Relaxed surfaces of SnPFO4 (P4/n)

Miller indices refer to the conventional cell with roughly a = 6.2 Å, c = 4.0 Å. A slab's termination, or an adsorbate's site, needn't be the most stable one. Unless it was free, the lattice is the bulk crystal's, which may come from another functional.

A (001) slab (6 F, 24 O, 6 P and 6 Sn atoms), relaxed in r2SCAN:
42
Lattice="6.3075 0 0 0 6.3075 0 0 0 25.1138" pbc="T T F"
F 4.731 4.731 7.138
O 5.941 1.243 7.406
O 3.521 1.911 7.406
O 1.243 3.521 7.406
O 1.911 5.941 7.406
Sn 1.577 1.577 7.755
P 4.731 1.577 8.315
P 1.577 4.731 8.315
Sn 4.731 4.731 9.062
O 4.364 0.399 9.216
O 5.097 2.755 9.216
O 2.755 4.364 9.216
O 0.399 5.097 9.216
F 1.577 1.577 9.748
F 4.731 4.731 11.202
O 5.928 1.189 11.678
O 3.534 1.965 11.678
O 1.189 3.534 11.678
O 1.965 5.928 11.678
Sn 1.577 1.577 11.852
P 4.731 1.577 12.557
P 1.577 4.731 12.557
Sn 4.731 4.731 13.262
O 4.342 0.38 13.436
O 5.119 2.774 13.436
O 2.774 4.342 13.436
O 0.38 5.119 13.436
F 1.577 1.577 13.912
F 4.731 4.731 15.366
O 5.908 1.21 15.898
O 3.553 1.943 15.898
O 1.21 3.553 15.898
O 1.943 5.908 15.898
Sn 1.577 1.577 16.052
P 4.731 1.577 16.799
P 1.577 4.731 16.799
Sn 4.731 4.731 17.359
O 4.397 0.367 17.708
O 5.065 2.787 17.708
O 2.787 4.397 17.708
O 0.367 5.065 17.708
F 1.577 1.577 17.975

A (001) slab (6 F, 24 O, 6 P and 6 Sn atoms), relaxed in r2SCAN:
42
Lattice="6.3075 0 0 0 6.3075 0 0 0 28.4199" pbc="T T F"
F 1.577 1.577 7.056
Sn 1.577 1.577 8.942
O 5.913 1.17 9.123
O 3.548 1.984 9.123
O 1.17 3.548 9.123
O 1.984 5.913 9.123
P 4.731 1.577 9.988
P 1.577 4.731 9.988
O 4.338 0.376 10.89
O 5.124 2.778 10.89
O 2.778 4.338 10.89
O 0.376 5.124 10.89
Sn 4.731 4.731 11.059
F 1.577 1.577 11.218
F 4.731 4.731 13.044
Sn 1.577 1.577 13.221
O 5.918 1.187 13.316
O 3.544 1.967 13.316
O 1.187 3.544 13.316
O 1.967 5.918 13.316
P 4.731 1.577 14.21
P 1.577 4.731 14.21
O 4.341 0.39 15.104
O 5.121 2.764 15.104
O 2.764 4.341 15.104
O 0.39 5.121 15.104
Sn 4.731 4.731 15.199
F 1.577 1.577 15.376
F 4.731 4.731 17.202
Sn 1.577 1.577 17.361
O 5.932 1.184 17.53
O 3.529 1.97 17.53
O 1.184 3.529 17.53
O 1.97 5.932 17.53
P 4.731 1.577 18.432
P 1.577 4.731 18.432
O 4.323 0.394 19.297
O 5.138 2.759 19.297
O 2.759 4.323 19.297
O 0.394 5.138 19.297
Sn 4.731 4.731 19.478
F 4.731 4.731 21.364
